Relaxed structures: amorphous As27Ge19Te44.3Se9.7

A learned potential made each cell by melting and quenching, and set its density. DFT then relaxed only the atoms.

A cell of the glass (As22Ge15Se8Te36), relaxed in r2SCAN-D3:
81
Lattice="13.8111 0 0 0 13.8111 0 0 0 13.8111" pbc="T T T"
Se 2.705 3.586 0.041
Ge 9.832 10.442 0.149
Ge 0.746 4.975 0.496
Te 1.309 7.497 0.458
Te 5.567 6.292 0.569
Te 7.842 11.567 1.405
Se 11.661 9.939 1.598
Ge 4.094 4.501 1.774
Se 10.971 13.703 1.783
Te 0.615 1.603 2.329
Te 9.634 3.751 2.277
Te 11.033 6.127 2.289
Te 4.985 8.32 2.279
As 5.68 2.767 2.594
Te 4.422 13.079 2.751
Ge 0.597 4.213 2.864
As 2.237 7.639 2.933
As 9.457 12.557 3.246
Ge 12.239 0.927 3.523
As 2.711 5.275 3.657
As 10.747 10.465 3.724
As 3.962 1.581 3.974
Te 8.559 8.922 4.017
Te 13.479 7.876 4.232
Ge 11.15 3.001 4.261
Te 6.876 4.179 4.438
As 12.847 4.705 4.727
Te 5.961 12.026 4.769
As 0.147 10.262 5.095
As 7.207 0.516 5.168
Te 9.987 6.912 5.235
Te 2.734 10.51 5.311
Te 12.368 13.141 5.568
Se 5.109 7.457 5.792
Se 0.272 3.032 6.149
As 5.019 1.178 6.17
Se 10.018 2.786 6.368
Te 5.03 3.771 6.529
As 1.777 6.892 6.712
Ge 10.7 0.616 7.048
As 3.424 8.684 7.072
Te 8.4 13.08 7.201
Te 7.89 9.507 7.52
Te 12.862 10.14 7.499
Ge 6.462 7.227 7.743
As 9.796 7.548 7.886
As 8.276 5.58 8.012
Ge 0.126 7.846 8.221
Ge 13.768 3.756 8.386
Te 1.433 0.019 8.635
Te 12.193 5.911 8.617
As 4.443 11.985 8.755
Ge 2.866 6.328 9
As 3.95 0.612 9.137
Te 7.318 1.361 9.176
Se 11.48 0.195 9.269
As 2.138 11.433 9.512
Te 2.215 3.827 9.614
Ge 12.32 2.343 9.944
Te 5.426 7.169 10.152
As 9.484 11.824 10.272
Te 7.723 9.689 10.426
As 7.818 5.641 10.45
Te 1.363 7.959 10.512
Te 10.052 3.583 10.589
Te 6.096 3.569 10.779
Ge 5.813 11.618 10.795
Ge 7.623 13.335 11.062
Te 10.701 7.32 11.631
Te 3.821 0.68 11.774
Te 12.857 10.446 11.947
Ge 2.668 12.153 11.852
As 13.321 4.583 12.205
Te 13.33 1.952 12.312
As 10.795 12.032 12.335
As 10.897 4.91 12.719
Te 4.554 10.578 12.788
Se 7.126 3.199 13.072
Te 8.727 8.155 13.422
Te 7.61 0.595 13.457
Te 0.69 11.983 13.539

A cell of the glass (As22Ge16Se8Te36), relaxed in r2SCAN-D3:
82
Lattice="13.8579 0 0 0 13.8579 0 0 0 13.8579" pbc="T T T"
Se 9.267 8.899 0.485
Se 9.249 1.603 0.688
Se 6.056 3.832 0.774
As 12.168 6.795 1.201
Te 13.26 10.148 1.235
Te 6.038 13.531 1.454
Te 5.213 7.366 1.712
Ge 7.176 1.977 1.798
Ge 12.596 12.619 1.845
As 10.98 4.726 1.91
Te 1.703 1.195 1.978
Te 3.344 11.04 2.234
Ge 10.466 8.09 2.393
As 10.381 11.826 2.607
Ge 3.747 13.556 2.743
As 6.045 5.127 2.835
As 11.783 9.937 3.399
Te 9.258 6.037 3.496
Te 1.144 8.008 3.471
Te 13.075 4.305 3.626
As 0.204 13.605 3.567
Te 3.757 4.13 3.994
Te 12.031 1.351 4.236
Te 7.613 10.237 4.158
Te 7.657 2.521 4.282
As 1.962 10.353 4.429
Ge 7.553 12.833 5.046
Te 10.433 12.832 5.041
Se 4.178 0.042 5.072
Ge 5.153 2.25 5.104
Ge 3.849 7.088 5.248
As 12.194 5.949 5.513
Ge 0.418 7.2 5.845
Te 9.185 8.924 5.986
Te 3.812 9.712 6.124
Te 6.151 6.126 6.3
Se 2.195 6.248 7.043
Te 0.909 3.23 7.149
Te 12.876 8.937 7.18
Te 13.689 12.726 7.299
Se 5.868 2.323 7.386
Te 10.874 2.57 7.44
As 7.141 8.234 7.482
Ge 12.556 4.566 7.571
Te 7.283 11.911 7.662
Ge 13.204 1.334 8.027
Te 4.178 12.153 8.457
As 4.23 3.633 8.583
As 10.381 13.193 8.642
As 8.082 0.165 9.016
Ge 1.61 11.929 9.112
Te 8.677 7.022 9.229
As 4.374 7.6 9.38
Te 2.66 1.75 9.539
Te 0.434 9.507 9.524
Te 10.121 10.734 9.482
As 12.437 5.823 9.782
As 4.651 0.2 10.262
Se 13.27 1.412 10.415
As 0.937 5.337 10.446
Ge 2.095 7.589 10.397
As 9.665 2.507 10.562
Ge 11.077 0.518 10.686
Te 5.811 3.813 10.667
Te 5.608 9.546 10.661
Ge 5.397 6.322 11.242
Ge 11.281 4.193 11.412
As 7.403 7.756 11.433
Te 7.711 13.302 11.558
Te 11.821 10.93 11.661
Te 1.17 12.233 11.699
As 8.073 1.954 12.455
Te 3.74 13.018 12.459
Te 9.378 5.475 12.688
As 10.729 13.055 12.777
As 0.498 5.726 12.87
Te 2.344 8.543 12.851
As 10.855 7.615 13.067
Te 12.998 3.492 13.295
Ge 4.032 6.61 13.356
Te 2.614 4.467 13.738
Se 12.734 0.143 13.806

A cell of the glass (As22Ge15Se8Te36), relaxed in r2SCAN-D3:
81
Lattice="13.8111 0 0 0 13.8111 0 0 0 13.8111" pbc="T T T"
Ge 9.936 10.043 0.106
Te 4.688 8.713 0.154
Te 5.867 1.552 0.388
Te 8.964 12.463 0.397
Te 0.428 3.132 0.556
Te 11.664 2.001 0.715
Te 3.494 4.476 0.81
Te 12.306 9.767 1.064
Te 8.413 8.192 1.163
Ge 1.716 1.111 1.609
Te 10.125 3.995 1.698
As 2.235 6.735 1.656
Te 11.669 6.942 1.663
Se 0.313 13.003 1.969
As 4.547 13.056 2.942
As 6.287 11.276 2.963
Te 0.046 6.211 3.147
Te 7.126 5.49 3.375
As 10.015 13.289 3.399
As 6.123 1.075 3.663
Se 2.49 1.858 3.736
Te 1.695 9.704 3.784
Te 10.403 10.759 3.916
Se 4.784 4.715 4.067
As 5.499 9.141 4.061
Ge 1.232 12.262 4.06
Ge 7.666 12.987 4.076
As 10.66 3.909 4.358
Te 12.559 2.149 4.523
Te 7.583 7.739 4.938
As 3.126 13.608 4.882
Se 9.01 2.375 5.238
As 10.619 0.571 5.559
As 11.941 8.585 5.553
Se 13.58 12.467 5.974
Ge 0.556 8.98 6.069
As 8.93 10.28 6.116
Te 5.681 1.317 6.271
Te 4.729 3.948 6.461
Te 4.719 9.091 6.55
Se 1.546 6.908 6.703
As 3.648 11.481 6.731
Te 7.988 12.693 6.653
Te 11.426 6.319 6.833
Ge 1.238 11.041 7.311
As 11.054 9.994 7.401
Ge 0.52 3.746 7.629
Te 1.735 1.33 8.017
Te 11.719 2.787 8.049
Ge 13.067 0.371 8.701
As 10.702 7.885 8.76
Te 4.765 12.527 8.848
As 7.537 7.222 8.886
Te 8.08 3.591 9.126
Te 4.951 6.331 9.083
Ge 1.297 7.118 9.087
Te 6.923 9.832 9.198
Te 9.78 13.269 9.57
As 3.422 8.308 9.925
Te 0.806 11.365 9.874
Te 13.028 8.526 9.968
Te 1.023 4.762 10.071
Te 5.696 2.002 10.26
Ge 10.429 3.07 10.313
Ge 2.886 12.744 10.671
Ge 8.053 5.667 10.789
Ge 8.474 11.314 10.769
Te 2.798 1.564 11.06
Te 13.182 1.064 11.328
Te 10.595 5.438 11.465
Se 9.978 9.642 11.561
As 10.579 0.943 11.668
As 7.198 0.822 12.089
As 4.348 5.079 12.12
Ge 3.359 7.351 12.205
As 6.952 12.14 12.526
As 6.918 8.043 12.816
As 6.688 5.541 12.861
Se 3.375 12.12 12.94
Te 0.993 7.331 13.257
Ge 3.413 0.635 13.563

A cell of the glass (As22Ge16Se8Te36), relaxed in r2SCAN-D3:
82
Lattice="13.8579 0 0 0 13.8579 0 0 0 13.8579" pbc="T T T"
Te 2.32 11.981 0.049
Ge 7.124 1.957 0.085
As 10.757 8.607 0.05
Te 9.224 0.532 0.524
Ge 10.929 3.964 0.574
Te 3.235 4.587 0.615
Se 0.21 1.725 0.979
Te 5.798 7.852 0.963
Te 9.055 5.661 1.164
Ge 0.829 4.075 1.38
Ge 0.557 10.499 1.512
Se 1.739 8.424 1.779
Ge 1.488 13.768 1.946
Te 6.984 12.861 2.125
Te 6.134 3.185 2.235
As 8.572 10.897 2.214
Se 11.277 3.113 2.778
Ge 6.794 9.217 2.944
Te 11.623 12.376 3.117
Te 11.687 8.228 3.213
Te 3.663 0.187 3.349
As 0.345 12.134 3.43
As 9.925 5.021 3.565
Ge 0.358 7.638 3.578
Te 0.375 4.998 3.822
Ge 8.018 3.487 4.021
Te 3.764 5.726 4.048
Te 4.972 10.369 4.361
Te 7.998 7.471 4.502
Te 0.047 1.197 4.849
Te 9.043 1.211 4.771
As 11.7 10.361 4.772
As 2.573 1.943 4.993
Ge 5.928 6.185 5.432
Ge 6.94 11.753 5.498
As 9.3 10.511 5.719
Te 1.256 8.574 5.849
Te 6.651 0.512 5.992
Se 6.915 4.122 6.078
Ge 2.679 6.427 6.315
Se 11.316 3.905 6.46
As 9.883 12.623 6.942
As 1.415 4.334 7.055
As 3.424 1.148 7.178
As 13.151 0.708 7.32
Te 12.401 12.048 7.419
Te 4.836 7.087 7.607
Se 12.032 7.787 7.588
As 9.468 3.077 7.827
As 9.807 8.632 7.784
Se 6.556 10.864 7.763
Se 3.338 3.354 8.134
Ge 11.74 5.501 8.188
Ge 1.487 0.079 8.355
Te 2.206 11.405 8.641
As 8.326 6.841 8.818
Ge 8.478 11.826 8.823
Te 10.629 1.24 9.303
Te 0.153 4.83 9.329
As 9.774 5.003 9.55
As 9.892 10.057 9.839
As 0.158 10.891 10.189
Te 8.091 0.117 10.27
Te 2.921 6.146 10.68
Te 1.043 1.064 10.764
As 8.561 8.213 10.92
Te 5.372 9.306 11.186
Te 5.35 12.956 11.296
Te 4.907 3.006 11.402
Te 5.56 6.462 11.598
Te 11.011 7.399 11.595
Te 0.796 9.038 11.949
Ge 0.572 12.647 11.858
Te 8.206 3.509 12.116
As 2.51 3.938 12.051
As 10.447 2.336 12.674
Te 12.059 12.529 12.877
As 4.967 0.96 13.081
Te 8.861 10.495 13.391
As 6.009 10.096 13.528
Te 13.094 5.3 13.63
Ge 12.771 10.103 13.553

A cell of the glass (As22Ge15Se8Te36), relaxed in r2SCAN-D3:
81
Lattice="13.8111 0 0 0 13.8111 0 0 0 13.8111" pbc="T T T"
Te 7.756 8.849 0.448
Te 9.074 13.078 0.595
As 7.763 4.991 0.668
Se 1.162 12.035 0.843
As 0.506 3.23 1.041
Ge 11.598 13.603 1.063
Ge 12.717 11.417 1.299
As 9.132 3.029 1.392
As 9.17 6.851 1.495
Te 13.482 7.271 1.622
As 12.494 4.775 1.873
Te 4.607 6.794 2.139
As 2.539 3.231 2.45
As 6.051 4.61 2.377
Te 4.564 0.198 2.552
Te 12.304 1.455 2.991
As 2.104 0.943 3.205
Te 7.88 1.827 3.347
As 11.873 8.291 3.511
As 5.325 9.77 3.494
As 13.088 10.49 3.6
As 8.829 7.235 3.929
As 1.393 4.558 4.13
Te 7.875 9.685 4.112
Te 1.933 11.113 4.064
Ge 10.176 1.224 4.481
Te 7.124 5.438 4.644
Te 4.892 12.181 4.632
Se 9.755 12.693 4.642
Ge 11.79 11.73 5.376
Te 12.948 6.829 5.452
As 2.16 8.88 5.463
As 2.609 1.342 5.614
Te 4.589 3.025 5.627
As 3.268 5.294 5.552
As 0.647 2.898 5.82
Te 4.739 9.045 5.99
Te 13.546 13.221 6.495
Te 10.45 2.643 6.589
Te 10.775 9.91 6.91
Ge 12.896 8.503 7.436
Te 1.505 4.793 7.469
As 1.235 9.842 7.557
Te 7.971 6.974 7.655
Ge 12.151 1.107 8.034
Te 6.86 1.346 8.273
Te 5.561 5.738 8.444
As 4.444 12.144 8.487
Se 2.805 1.095 8.809
Te 6.701 10.924 8.943
Se 11.105 5.289 9.096
Te 10.606 13.03 9.07
Te 2.862 8.635 9.229
Ge 11.966 7.438 9.512
Ge 7.208 3.963 9.643
As 4.868 0.357 9.803
Ge 8.9 6.115 10.004
Ge 8.594 0.395 10.104
Te 13.4 3.052 10.083
Ge 3.117 11.054 10.289
Te 3.468 4.675 10.45
Te 0.621 11.863 10.482
Ge 2.094 2.429 10.65
Te 9.995 8.731 10.626
Te 7.464 12.155 11.306
Te 13.728 7.43 11.471
Se 9.185 2.173 11.645
Te 5.602 3.549 11.798
Ge 13.508 4.87 12.028
Te 6.447 7.597 12.262
Te 4.322 10.99 12.615
Ge 0.71 13.272 12.669
Se 12.397 0.553 12.752
Te 2.735 1.098 12.82
Ge 11.431 7.753 13.117
Te 11.522 10.409 13.062
As 4.168 6.833 13.384
Se 11.587 4.482 13.459
Se 1.591 4.847 13.472
As 7.962 1.511 13.63
Te 2.756 9.085 13.754

A cell of the glass (As22Ge16Se8Te36), relaxed in r2SCAN-D3:
82
Lattice="13.8579 0 0 0 13.8579 0 0 0 13.8579" pbc="T T T"
Ge 10.776 2.889 0.13
Te 12.35 12.258 0.1
Se 6.284 1.531 0.991
Te 3.495 4.556 1.004
Te 12.286 8.443 1.045
Te 5.549 11.376 1.438
Te 7.678 5.274 1.669
Te 2.384 0.373 2.186
Ge 5.69 3.588 2.206
Te 13.832 4.629 2.467
Te 9.696 12.655 2.533
Te 10 2.616 2.722
As 11.629 0.495 2.87
Ge 5.067 0.182 2.964
Te 3.192 6.877 3.354
Se 8.479 9.007 3.398
Ge 6.19 9.846 3.684
Ge 8.163 6.696 3.848
As 13.695 11.946 3.836
Ge 11.794 4.152 4.013
As 2.876 9.397 4.048
As 2.196 12.64 4.228
Te 0.258 9.383 4.417
Te 5.635 2.528 4.494
Ge 0.837 6.236 4.464
As 1.041 2.346 4.66
Te 10.659 6.405 4.732
Ge 9.042 12.536 5.063
Ge 11.742 0.676 5.346
Te 6.533 12.051 5.337
Te 6.201 6.258 5.545
Te 2.432 4.31 5.845
As 12.787 2.819 5.91
As 12.89 12.473 6.143
Te 10.743 10.903 6.175
Te 1.884 0.424 6.281
Te 9.363 0.951 6.281
Se 3.802 9.484 6.314
As 8.047 5.679 7.3
As 3.115 7.454 7.434
Te 13.333 7.68 7.531
Se 7.53 3.497 8.077
Te 7.735 9.655 8.193
As 5.446 10.992 8.444
Te 1.716 4.099 8.537
Ge 7.061 7.28 8.943
Te 3.666 2.178 9.024
Te 11.083 4.241 9.03
As 1.45 8.167 9.14
As 2.222 10.535 9.19
As 4.627 7.612 9.429
As 5.57 3.942 9.537
Ge 12.134 6.534 9.587
Te 6.155 13.302 9.637
Se 10.426 8.08 9.903
As 4.322 9.879 10.404
Te 0.552 13.728 10.429
Te 9.653 12.171 10.617
As 12.864 9.751 10.888
As 10.436 0.764 11.029
As 9.382 4.336 11.03
Ge 0.944 11.257 11.206
Se 6.724 2.77 11.313
Te 3.804 5.866 11.263
Te 8.217 6.852 11.283
Te 13.695 5.889 11.565
As 5.122 12.886 12.015
As 7.313 9.906 12.142
Ge 12.565 0.246 12.195
Ge 11.122 10.759 12.278
Ge 5.205 1.453 12.658
As 5.986 6.058 12.728
Ge 13.6 8.255 12.728
Te 2.876 2.539 13.015
Se 9.319 1.232 13.125
Se 10.438 5.061 13.086
Te 2.334 8.508 13.086
As 7.141 12.078 13.326
Te 2.172 11.195 13.541
Te 13.257 2.279 13.672
Te 9.553 9.264 13.704
Te 5.831 8.479 13.837
